Relaxed structures: amorphous Hf72Ti18La10 oxide

A learned potential made each cell by melting and quenching, and DFT then relaxed it at 0 K.

A cell of the glass, with its volume free (Hf24La4O66Ti6), relaxed in r2SCAN+rVV10:
100
Lattice="10.8142 0 0 0 10.8142 0 0 0 10.8142" pbc="T T T"
O 7.916 9.504 0.009
O 7.34 2.794 0.131
O 2.443 1.768 0.201
O 1.482 5.933 0.324
O 7.011 6.444 0.405
Hf 2.434 4.011 0.54
O 0.5 10.669 0.649
O 4.902 1.938 0.658
O 3.834 5.496 1.041
O 5.569 8.781 0.977
O 7.86 0.754 1.301
O 0.52 3.708 1.56
Hf 10.756 1.833 1.749
Hf 10.647 5.727 1.672
Hf 1.21 9.033 1.698
Hf 6.514 2.174 1.794
Hf 7.258 9.746 1.941
Hf 3.409 1.386 2.041
O 2.858 7.708 2.022
O 8.846 5.095 2.126
O 10.58 7.725 2.163
O 3.227 3.35 2.305
O 2.817 10.232 2.296
O 5.398 0.239 2.446
Hf 7.176 6.101 2.355
O 6.297 4.112 2.574
Hf 4.391 8.903 2.624
O 8.063 7.903 2.725
O 1.464 1.349 2.973
O 1.29 5.663 3.222
O 5.357 6.992 3.216
O 9.534 2.067 3.255
La 3.68 5.325 3.442
O 8.495 10.342 3.52
O 0.489 9.683 3.555
O 6.15 9.213 3.752
O 6.791 1.838 3.899
Hf 9.556 8.601 4.024
O 3.893 1.379 4.127
Hf 2.054 10.667 4.434
Ti 6.698 3.828 4.456
O 7.239 5.631 4.495
O 3.771 9.575 4.512
Hf 5.529 0.109 4.726
Hf 8.654 1.139 4.794
Ti 0.857 5.728 4.948
O 10.373 7.009 4.936
Ti 6.206 7.582 4.942
O 5.04 3.798 5.125
O 2.236 3.887 5.212
O 10.422 4.419 5.425
O 7.972 7.888 5.57
O 1.836 1.331 5.833
Hf 3.573 2.456 5.839
O 7.856 3.215 5.766
O 2.251 6.536 5.822
O 9.359 9.915 5.847
Ti 0.647 2.94 5.888
O 5.194 6.603 5.95
O 1.247 9.577 6.07
O 7.103 0.685 6.195
O 10.121 1.578 6.156
O 5.888 9.235 6.179
O 4.426 0.616 6.403
La 8.734 5.761 6.581
Hf 1.663 7.909 7.217
Hf 7.732 9.29 7.165
Hf 10.695 10.673 7.24
Hf 6.812 2.53 7.473
O 1.034 3.302 7.514
O 3.553 8.367 7.545
O 4.582 2.862 7.582
O 10.774 6.829 7.614
Hf 4.579 9.946 7.729
La 4.4 5.545 7.834
O 6.737 4.506 7.976
O 7.77 7.556 8.321
O 9.74 4.496 8.438
O 8.95 10.471 8.386
O 8.516 2.287 8.508
O 0.879 9.417 8.596
O 0.632 1.071 8.735
O 6.254 9.621 8.713
O 2.306 6.542 8.861
Ti 10.528 2.744 8.973
O 3.358 0.208 9.055
O 6.155 1.377 9.089
Hf 0.403 5.709 9.251
Hf 4.211 2.021 9.571
O 4.896 7.085 9.602
O 3.626 3.914 9.706
O 0.861 3.79 9.897
Ti 1.586 10.586 9.868
Hf 8.092 0.866 10.019
La 7.983 4.686 10.048
Hf 6.687 8.07 10.016
O 9.833 1.939 10.608
O 9.852 6.11 10.614
O 2.271 8.953 10.681
Hf 3.226 7.068 10.759

A cell of the glass, with its volume free (Hf25La4O68Ti6), relaxed in r2SCAN+rVV10:
103
Lattice="11.0178 0 0 0 11.0178 0 0 0 11.0178" pbc="T T T"
O 10.378 7.01 0.014
O 10.713 0.505 0.143
Hf 8.905 10.301 0.07
O 4.804 5.115 0.385
O 1.344 9.409 0.384
Hf 3.991 0.406 0.743
O 4.842 9.622 0.689
O 3.434 2.625 0.752
O 0.823 3.504 0.803
O 2.168 6.701 1.139
Hf 6.704 5.652 1.189
Hf 7.021 1.569 1.303
Hf 0.537 7.795 1.343
O 6.3 7.585 1.368
O 9.979 9.372 1.461
O 2.201 0.633 1.613
Hf 9.984 3.576 1.641
O 7.454 10.499 1.559
Ti 2.058 2.603 1.944
O 6.609 3.513 1.9
Hf 3.547 5.678 2.008
Hf 0.36 10.852 1.971
O 8.599 5.324 2.087
O 8.845 1.988 2.22
O 5.334 0.934 2.263
Hf 5.982 9.314 2.468
O 0.277 1.893 2.58
O 2.545 4.215 2.871
O 5.426 5.576 3.008
O 1.08 9.149 2.993
O 10.655 7.118 3.15
O 4.089 9.934 3.255
O 10.522 4.378 3.451
Ti 9.414 5.887 3.718
O 3.279 6.946 3.664
O 2.97 1.755 3.784
O 10.168 10.789 3.757
Hf 6.487 4.007 3.904
Hf 9.898 1.735 4.105
O 6.013 8.095 4.068
Hf 4.803 0.649 4.224
Hf 2.659 8.932 4.282
O 6.522 10.658 4.298
O 8.251 3.019 4.548
O 7.689 5.558 4.554
Hf 10.557 8.839 4.572
O 5.511 2.454 4.677
O 8.82 7.766 4.832
La 1.476 4.756 4.992
Hf 4.888 6.742 5.046
O 0.581 2.408 5.116
O 1.846 10.687 5.095
Ti 2.136 1.459 5.336
O 5.34 4.755 5.517
O 1.151 8.041 5.519
O 10.117 5.606 5.68
O 3.855 8.466 5.82
La 7.35 9.425 5.986
O 9.476 1.325 6.056
O 4.049 0.724 6.201
Ti 7.941 6.366 6.247
O 2.846 3.114 6.257
O 9.863 9.695 6.264
O 3.081 6.09 6.382
O 6.391 7.241 6.529
Hf 8.325 2.92 6.576
Hf 4.795 3.01 6.648
O 6.661 2.079 7.043
O 7.805 4.79 7.257
Ti 10.721 6.078 7.389
Hf 2.494 7.995 7.416
O 1.026 4.798 7.471
O 8.888 7.307 7.531
Hf 9.938 0.099 7.603
O 1.922 9.932 8.019
O 8.049 11.004 8.001
Ti 2.939 5.113 8.083
O 0.458 7.545 8.128
Hf 3.868 10.857 8.148
O 4.683 4.455 8.159
O 4.13 8.827 8.314
O 9.125 2.768 8.386
O 0.435 1.111 8.548
O 4.587 1.893 8.482
O 9.94 5.498 8.922
O 2.889 6.645 8.926
O 5.703 10.545 8.934
Hf 6.7 1.26 9
Hf 8.141 4.48 9.349
O 10.262 9.719 9.294
Hf 9.639 7.736 9.394
La 0.318 3.281 9.45
O 2.608 3.828 9.47
O 6.567 3.329 9.643
Hf 1.1 10.599 9.816
O 3.019 0.309 9.95
La 5.673 8.244 9.974
Hf 4.503 3.369 10.096
O 8.025 8.767 10.11
O 7.307 6.032 10.304
O 8.003 1.051 10.588
O 5.488 1.516 10.839
O 9.261 3.772 10.852

A cell of the glass, with its volume free (Hf25La2O67Ti7), relaxed in r2SCAN+rVV10:
101
Lattice="10.769 0 0 0 10.769 0 0 0 10.769" pbc="T T T"
O 3.012 1.406 0.231
O 6.253 10.116 0.367
Hf 10.427 9.151 0.563
O 3.227 3.797 1.023
O 7.892 4.759 0.952
O 2.381 6.179 1.025
O 5.363 5.665 1.099
O 8.328 8.593 1.07
O 5.438 1.885 1.19
O 3.613 9.615 1.225
O 10.701 0.228 1.34
Hf 7.047 6.699 1.485
Hf 7.294 2.552 1.607
O 9.551 3.088 1.788
O 10.454 5.685 1.916
O 1.007 8.353 1.886
Ti 3.274 2.119 2.038
O 8.126 0.9 2.334
O 1.482 2.125 2.436
Hf 3.784 5.251 2.402
Hf 7.136 9.859 2.365
Ti 10.481 1.64 2.505
Ti 1.058 6.503 2.538
O 6.012 8.13 2.515
Hf 2.748 9.347 2.921
O 8.29 6.628 3.023
Hf 9.021 4.699 3.171
O 3.281 7.317 3.182
O 3.533 0.659 3.293
O 4.235 3.343 3.308
O 7.245 3.571 3.423
O 1.974 5.12 3.518
O 8.599 9.281 3.579
O 5.3 5.684 3.807
O 6.551 0.078 4.112
O 10.384 3.737 4.209
Ti 5.046 7.537 4.222
O 10.114 1.029 4.253
O 4.224 9.229 4.332
O 0.14 6.981 4.353
O 1.433 9.538 4.516
Hf 5.633 3.908 4.755
Hf 8.807 7.551 4.821
Hf 8.444 0.173 4.928
Hf 4.736 0.316 4.922
O 8.656 5.495 5.098
O 6.759 7.928 5.053
Hf 0.999 4.558 5.291
Hf 1.414 7.9 5.728
O 5.283 2.101 5.837
O 1.819 2.848 5.755
O 4.567 7.115 5.941
O 9.301 9.418 5.931
La 0.961 0.563 6.074
O 2.16 6.117 6.208
O 6.995 3.899 6.289
O 4.308 4.377 6.315
O 3.325 0.568 6.355
O 5.414 9.855 6.585
O 7.983 1.084 6.682
O 8.333 7.192 6.944
O 10.506 4.976 6.976
Hf 6.266 7.922 7.031
Hf 3.342 2.633 7.12
Hf 8.417 5.052 7.084
O 2.187 9.171 7.104
O 0.064 7.698 7.153
Hf 3.758 5.947 7.516
Hf 6.542 2.374 7.601
Ti 3.825 9.776 7.562
O 10.326 0.047 7.944
O 6.129 6.034 7.876
Hf 9.457 8.966 7.977
O 1.922 1.516 8.193
O 8.619 3.108 8.231
O 4.419 8.027 8.213
O 2.729 4.151 8.305
O 7.407 9.06 8.329
O 4.69 2.043 8.516
Hf 0.065 6.2 8.639
Hf 8.894 1.196 8.915
O 6.813 0.892 9.034
O 2.012 6.539 8.995
O 8.9 5.475 9.106
O 6.352 3.83 9.231
O 3.852 10.325 9.292
O 4.228 5.712 9.602
O 10.079 7.824 9.65
Ti 6.027 5.469 9.695
Hf 1.376 0.882 9.927
O 10.51 2.054 9.937
O 9.006 10.1 9.948
O 0.426 4.679 10.071
O 1.185 9.672 10.128
Hf 5.052 0.918 10.198
Hf 2.425 4.775 10.221
Ti 7.39 9.077 10.194
Hf 9.296 3.872 10.332
O 6.767 7.287 10.294
La 3.225 8.167 10.395
O 8.108 2.234 10.623

A cell of the glass, with its volume free (Hf25La4O68Ti6), relaxed in r2SCAN+rVV10:
103
Lattice="10.8775 0 0 0 10.8775 0 0 0 10.8775" pbc="T T T"
O 8.958 8.017 0.017
Hf 6.861 7.336 0.148
O 7.587 3.299 0.378
O 6.457 0.93 0.554
O 9.881 2.195 0.595
Hf 3.15 3.252 0.774
O 1.623 1.462 0.892
O 5.2 3.405 0.899
O 0.094 5.762 0.923
O 3.125 5.311 0.974
O 8.177 5.89 0.99
O 2.032 7.495 1.017
Hf 5.252 10.147 1.023
O 5.672 5.967 1.103
Hf 1.759 9.49 1.147
O 8.793 10.637 1.137
Ti 8.208 1.546 1.179
Hf 4.04 7.108 1.601
Hf 9.761 7.159 1.747
Hf 6.718 4.466 1.928
O 6 8.382 1.873
O 10.742 8.932 1.971
O 3.591 9.093 2.095
O 2.69 3.127 2.707
O 4.852 0.236 2.827
O 7.875 2.12 2.845
O 1.692 10.569 2.809
Hf 1.253 1.688 2.913
O 8.433 7.924 3.064
Hf 9.387 10.085 3.144
La 1.507 5.217 3.248
O 0.187 3.399 3.255
O 8.413 4.552 3.344
O 3.596 6.391 3.44
O 10.176 1.033 3.497
O 5.696 3.741 3.564
O 10.48 6.706 3.743
O 7.444 10.307 3.703
O 6.503 6.245 3.793
Hf 6.597 8.49 3.852
Hf 3.372 10.233 3.983
Hf 9.376 2.948 4.22
La 6.115 1.439 4.497
O 4.676 8.584 4.512
O 2.307 1.156 4.67
Hf 8.571 6.147 4.682
O 2.11 8.707 4.697
Ti 5.684 4.958 4.922
O 9.92 9.56 4.991
Ti 3.372 7.341 5.068
O 1.636 6.355 5.427
Hf 0.201 8.024 5.41
O 9.812 4.555 5.476
O 7.388 7.903 5.553
O 4.416 10.856 5.702
O 8.138 2.357 5.802
O 4.145 5.377 5.826
O 10.839 2.24 6.125
O 5.587 3.301 6.1
O 7.164 5.378 6.151
O 9.508 6.997 6.345
O 6.918 0.056 6.482
Hf 1.711 1.367 6.562
O 3.483 7.584 6.89
O 0.819 10.486 6.857
O 1.884 4.153 6.987
La 9.153 0.395 7.098
Ti 5.407 10.369 7.186
Hf 7.329 3.55 7.326
Hf 10.685 4.027 7.265
O 0.781 7.974 7.328
O 3.464 1.982 7.378
Hf 4.042 3.885 7.38
Hf 7.745 7.471 7.438
Hf 1.958 6.256 7.478
O 5.885 8.598 7.557
O 8.875 4.641 8.109
O 8.592 9.029 8.332
O 3.598 9.734 8.315
Hf 1.597 9.426 8.466
O 5.707 3.882 8.585
O 3.61 5.575 8.607
O 5.427 0.652 8.748
O 7.66 2.173 8.716
O 0.491 5.534 8.749
Hf 4.501 7.571 8.707
O 1.798 0.77 8.775
O 10.659 2.644 8.755
O 6.574 6.765 9.092
Ti 3.637 0.689 9.243
O 2.316 7.55 9.259
O 9.555 0.258 9.457
O 3.926 2.334 9.969
Hf 6.052 2.436 10.039
Hf 0.302 1.286 10.162
Ti 8.611 9.678 10.177
O 0.795 9.9 10.286
La 9.566 4.283 10.379
O 1.548 3.858 10.546
Hf 1.681 5.889 10.519
O 6.833 9.43 10.502
O 4.706 8.007 10.652
O 3.569 10.612 10.875

A cell of the glass, with its volume free (Hf25La4O68Ti6), relaxed in r2SCAN+rVV10:
103
Lattice="10.715 0 0 0 10.715 0 0 0 10.715" pbc="T T T"
O 7.733 3.944 0.022
O 9.592 6.941 0.014
Hf 7.809 9.806 0.129
Hf 5.504 4.149 0.212
Hf 0.652 5.556 0.182
Hf 5.495 7.427 0.158
Hf 0.453 8.727 0.241
O 8.617 1.043 0.347
O 4.302 5.762 0.536
O 5.572 9.548 0.484
O 6.078 2.184 0.942
O 0.183 3.628 0.87
O 7.142 6.409 0.874
O 9.576 9.303 1.417
O 3.608 3.163 1.573
O 1.537 1.407 1.659
O 2.032 5.273 1.657
O 7.342 8.872 1.942
O 4.118 0.334 1.978
La 8.812 2.972 2.004
O 0.096 6.79 1.987
Hf 8.691 7.213 1.965
O 4.749 7.644 2.108
O 1.289 9.131 2.176
Hf 1.697 3.35 2.363
O 5.685 4.497 2.388
Hf 3.843 5.739 2.549
Hf 5.466 9.491 2.618
Hf 4.895 2.23 2.733
O 8.522 5.32 2.865
Hf 2.305 0.069 3.022
O 8.769 0.885 3.032
Ti 1.141 7.498 3.397
Hf 9.861 9.937 3.402
O 0.032 3.546 3.684
O 2.845 7.174 3.727
O 5.906 0.625 3.827
O 2.842 4.371 3.843
O 9.177 7.939 3.795
O 0.585 0.493 4.013
O 3.219 1.641 4.031
O 3.8 9.58 4.027
Hf 6.605 4.818 4.225
O 7.86 3.24 4.307
O 6.248 8.407 4.307
O 5.18 3.167 4.48
Hf 9.727 5.085 4.571
O 4.836 5.96 4.621
O 0.846 8.798 4.709
Hf 7.736 1.097 4.809
O 0.516 6.324 4.828
O 8.614 10.007 5.001
O 7.945 6.067 5.208
Hf 4.396 8.06 5.215
Hf 7.867 8.123 5.537
Hf 4.51 0.937 5.642
Hf 3.812 4.266 5.608
La 0.613 1.951 5.847
O 9.021 1.81 6.133
O 2.587 0.353 6.291
O 6.444 1.576 6.319
O 6.104 4.417 6.296
Ti 0.85 7.722 6.271
O 5.122 9.767 6.311
O 9.745 4.248 6.421
O 1.937 4.023 6.481
O 9.73 7.975 6.588
O 2.92 7.822 6.655
O 3.98 2.556 6.784
O 6.073 7.434 6.84
Hf 7.704 3.1 7.116
O 7.844 9.408 7.326
O 1.045 6.263 7.424
O 4.015 5.305 7.561
Ti 5.983 5.73 7.607
O 0.062 0.297 7.66
Ti 0.248 4.623 7.768
Ti 9.702 9.524 7.788
O 7.787 5.221 7.887
O 0.91 8.719 7.926
Hf 2.208 10.315 8.057
Hf 5.888 9.25 8.18
O 0.71 2.926 8.256
Hf 2.841 3.282 8.337
Hf 2.775 6.725 8.521
O 4.13 10.197 8.618
O 8.803 2.285 8.694
O 6.376 2.937 8.695
O 2.421 1.421 8.987
O 4.471 7.733 9.081
O 1.966 4.933 9.324
O 10.025 4.982 9.312
O 6.729 0.211 9.385
O 6.022 5.648 9.505
O 7.121 8.173 9.638
O 9.58 9.52 9.629
Ti 7.425 1.984 9.801
O 4.171 3.234 9.799
Hf 8.14 5.733 9.826
La 0.125 1.475 10.008
O 1.667 7.267 10.247
O 1.505 10.153 10.163
La 4.229 0.875 10.446

A cell of the glass, with its volume free (Hf25La2O65Ti6), relaxed in r2SCAN+rVV10:
98
Lattice="10.7057 0 0 0 10.7057 0 0 0 10.7057" pbc="T T T"
Hf 2.218 2.342 0.143
O 8.712 3.809 0.233
Hf 8.943 5.886 0.193
Hf 2.627 9.859 0.34
O 9.839 7.687 0.376
O 6.757 2.022 0.504
Hf 3.678 5.168 0.526
O 0.187 2.41 0.626
O 7.044 7.943 0.658
O 8.627 0.283 0.797
Ti 7.01 3.776 1.07
O 4.393 9.126 1.153
O 0.183 5.475 1.265
O 5.337 4.498 1.395
Hf 10.462 0.7 1.549
O 2.059 0.762 1.669
O 2.461 3.787 1.659
Hf 0.802 7.337 1.69
O 2.924 6.532 1.829
O 7.969 5.595 1.98
Hf 7.262 1.052 2.302
O 2.055 8.922 2.367
Hf 7.753 7.935 2.47
O 7.218 3.111 2.769
Ti 0.831 4.508 2.798
Hf 3.928 8.04 2.838
O 9.835 7.829 2.866
O 9.136 1.402 3.04
O 5.462 0.9 3.103
O 5.864 7.651 3.129
O 7.819 9.842 3.085
O 9.996 3.908 3.339
O 0.132 10.435 3.335
La 4.299 3.14 3.533
O 0.94 6.34 3.64
Hf 2.142 10.53 3.775
Hf 8.093 4.605 4.031
O 3.964 9.661 4.115
O 2.585 1.632 4.303
O 1.938 4.161 4.296
O 7.956 6.793 4.288
Ti 9.207 0.099 4.394
O 6.024 4.898 4.44
O 3.897 6.912 4.609
Ti 9.963 7.133 4.584
Hf 5.55 0.086 5.085
O 7.551 0.68 5.118
Hf 5.948 6.913 5.083
O 5.255 2.128 5.356
O 9.55 5.442 5.371
Hf 2.389 5.834 5.431
O 9.51 8.905 5.377
O 9.934 1.206 5.732
O 7.698 3.428 5.677
O 1.508 10.138 5.683
O 6.505 8.767 5.758
O 3.824 4.383 5.945
O 0.658 7.139 5.958
La 1.322 2.372 6.05
Hf 5.749 3.807 6.422
Ti 0.408 9.04 6.574
Hf 8.326 1.893 6.842
O 6.554 5.892 6.78
O 4.607 10.632 6.837
O 1.345 4.722 6.943
Hf 10.205 5.577 7.28
O 3.233 6.464 7.274
Hf 7.918 8.873 7.343
O 9.671 3.588 7.433
O 3.265 2.34 7.526
O 7.546 0.099 7.589
O 10.072 9.946 7.715
O 6.31 2.292 7.833
O 9.285 7.376 7.775
Hf 3.018 4.262 8.192
O 1.156 8.288 8.158
Hf 4.62 1.091 8.337
O 5.043 4.578 8.277
O 6.348 7.989 8.402
Ti 6.055 6.092 8.605
O 9.04 1.722 8.865
Hf 2.791 7.401 8.937
O 1.343 3.022 9.107
O 10.151 5.317 9.314
O 3.697 9.114 9.373
Hf 10.101 3.279 9.518
Hf 10.373 8.857 9.496
O 8.364 9.337 9.451
Hf 7.706 0.524 9.703
O 2.361 5.57 9.687
O 7.291 5.564 9.746
O 5.791 10.655 9.737
O 3.159 0.804 9.945
O 4.686 6.713 9.988
O 3.725 3.446 10.089
Hf 5.604 8.678 10.203
O 1.629 8.065 10.62
O 0.466 10.31 10.638
